Relaxed crystal structures

Ta2Ni5Pd (P4/mmm), relaxed in r2SCAN:
{"group": "P4/mmm", "cell": {"a": 3.686, "c": 7.41}, "sites": [["Ta", "1a", 0, 0, 0], ["Ta", "1d", 0.5, 0.5, 0.5], ["Pd", "1b", 0, 0, 0.5], ["Ni", "1c", 0.5, 0.5, 0], ["Ni", "4i", 0, 0.5, 0.2437]]}

Ta2Ni5Pd (P4/mmm), relaxed in PBEsol:
{"group": "P4/mmm", "cell": {"a": 3.675, "c": 7.379}, "sites": [["Ta", "1a", 0, 0, 0], ["Ta", "1d", 0.5, 0.5, 0.5], ["Pd", "1b", 0, 0, 0.5], ["Ni", "1c", 0.5, 0.5, 0], ["Ni", "4i", 0, 0.5, 0.2439]]}

Ta8NiPd (P4/mmm), relaxed in r2SCAN:
{"group": "P4/mmm", "cell": {"a": 3.263, "c": 15.948}, "sites": [["Pd", "1a", 0, 0, 0], ["Ni", "1d", 0.5, 0.5, 0.5], ["Ta", "2h", 0.5, 0.5, 0.1014], ["Ta", "2g", 0, 0, 0.2031], ["Ta", "2h", 0.5, 0.5, 0.3048], ["Ta", "2g", 0, 0, 0.4095]]}

Ta4Pd (I4/mmm), relaxed in r2SCAN:
{"group": "I4/mmm", "cell": {"a": 3.29, "c": 16.072}, "sites": [["Ta", "4e", 0, 0, 0.1998], ["Ta", "4e", 0, 0, 0.4008], ["Pd", "2a", 0, 0, 0]]}

Ta5Ni13Pd2 (I4/m), relaxed in r2SCAN:
{"group": "I4/m", "cell": {"a": 8.127, "c": 7.548}, "sites": [["Ta", "2a", 0, 0, 0], ["Ta", "8h", 0.2072, 0.3963, 0], ["Ni", "2b", 0, 0, 0.5], ["Ni", "8h", 0.8983, 0.2946, 0], ["Ni", "16i", 0.1956, 0.8982, 0.2498], ["Pd", "4d", 0, 0.5, 0.25]]}

Tc8NiPd (Amm2), relaxed in r2SCAN:
{"group": "Amm2", "cell": {"a": 4.317, "b": 13.603, "c": 4.721}, "sites": [["Pd", "2a", 0, 0, 0], ["Ni", "2b", 0.5, 0, 0.3202], ["Tc", "4d", 0, 0.2003, -0.028], ["Tc", "4d", 0, 0.3996, -0.0097], ["Tc", "4e", 0.5, 0.197, 0.3246], ["Tc", "4e", 0.5, 0.3987, 0.3082]]}

W2Ni7Pd (C2/m), relaxed in r2SCAN:
{"group": "C2/m", "cell": {"a": 11.495, "b": 7.122, "c": 5.786, "beta": 91.07}, "sites": [["W", "2a", 0, 0, 0], ["W", "2b", 0, 0.5, 0], ["W", "4f", 0.25, 0.25, 0.5], ["Pd", "4i", 0.2982, 0, 0.1929], ["Ni", "4i", 0.0968, 0, 0.4052], ["Ni", "4i", 0.5984, 0, 0.3966], ["Ni", "4i", 0.8005, 0, 0.2083], ["Ni", "8j", 0.3549, 0.2511, 0.8934], ["Ni", "8j", 0.0487, 0.246, 0.6984]]}

Ta5Ni13Pd2 (I4/mmm), relaxed in r2SCAN:
{"group": "I4/mmm", "cell": {"a": 3.645, "c": 37.51}, "sites": [["Ta", "2a", 0, 0, 0], ["Ta", "4e", 0, 0, 0.4025], ["Ta", "4e", 0, 0, 0.1954], ["Ni", "2b", 0, 0, 0.5], ["Ni", "4e", 0, 0, 0.0976], ["Ni", "4e", 0, 0, 0.3065], ["Ni", "8g", 0, 0.5, 0.0488], ["Ni", "8g", 0, 0.5, 0.1463], ["Pd", "4d", 0, 0.5, 0.25]]}

Ta5Ni13Pd2 (Pmmn), relaxed in r2SCAN:
{"group": "Pmmn", "origin": 2, "cell": {"a": 25.577, "b": 4.254, "c": 4.581}, "sites": [["Ta", "2a", 0.25, 0.25, 0.6332], ["Ta", "4f", 0.0473, 0.25, 0.6428], ["Ta", "4f", 0.8472, 0.25, 0.6575], ["Ni", "2b", 0.25, 0.75, 0.3048], ["Ni", "4f", 0.1517, 0.25, 0.6622], ["Ni", "4f", 0.9502, 0.25, 0.6778], ["Ni", "4f", -0.0028, 0.25, 0.1567], ["Pd", "4f", 0.0997, 0.25, 0.1435], ["Ni", "4f", 0.2018, 0.25, 0.1411], ["Ni", "4f", 0.8985, 0.25, 0.1835], ["Ni", "4f", 0.7994, 0.25, 0.1709]]}
